Crystal record: Cs2CrOBr5 (I4mm)

This crystal was modelled from Cs2MoOBr5 (I4mm; itself a constructed crystal) by replacing Mo by Cr.

Method
VASP relaxed the cell in r2SCAN, with PBE PAW potentials (O, Cr, Br, Cs_sv), a 520 eV cutoff, Gaussian smearing of 0.1 eV. That geometry also served for the hybrid HSE06 (VASP).

Computing times, on virtual CPUs of a shared Intel Xeon server
Method | k-points | One run
r2SCAN (VASP) | 5×5×5 | not given
r2SCAN (GPAW) | 5×5×5 | 28 min on 8 CPUs
r2SCAN+rVV10 (VASP) | 5×5×5 | not given
ωB97X (VASP) | 3×3×3 | not given
HSE06 (VASP) | 6×6×6 | not given
One run is the wall time to compute the 9-atom cell from scratch, at fixed geometry with those k-points, plus any analysis of its bands, orbitals and charges, which differs between methods. HSE06 (VASP) takes its exact exchange from every second k-point along each axis.

The formation energy's elemental references include the Br2 molecule. Bulk Cs2CrOBr5 was computed with parallel spins. At its relaxed geometry under PBEsol, one antiparallel start ends within 15 meV per magnetic atom, so the true order is left open. That test may not hold for r2SCAN, which finds much larger moments.

Structure
The crystal is tetragonal (I4mm). Its primitive cell in fractional coordinates:
a, b, c = 7.545, 7.545, 7.545 Å; α, β, γ = 120.1°, 120.1°, 89.82°
O 0.9175 0.9175 0
Br 0.5209 0.5209 0
Br 0.9834 0.5192 0
Br 0.9834 0.9834 0.4642
Br 0.5192 0.9834 0
Br 0.5192 0.5192 0.5358
Cr 0.7685 0.7685 0
Cs 0.5005 0.0005 0.5
Cs 0.0005 0.5005 0.5

Properties
Property | r2SCAN | HSE06
Band gap (eV) | 0.56 | 1.50
Formation energy (eV/atom) | −1.534 | n/a
Spin moment per atom (μB) | 0.11 | 0.11
Volume per atom (Å³) | 33.69 | n/a

In r2SCAN the valence edge is mainly Br p; the conduction edge is mainly Cr d and O p. ωB97X typically makes a semiconductor's gap 4.2 eV too wide. The hybrid ωB97X in the program VASP disagrees on the band gap, giving 6.27 eV. PBEsol+DMFT in the program w2dynamics has no result, as its self-consistent loop didn't settle.

Stability
At 0 K, the machine-learned potential CHGNet 0.3.0 finds no imaginary vibration in a supercell of 72 atoms.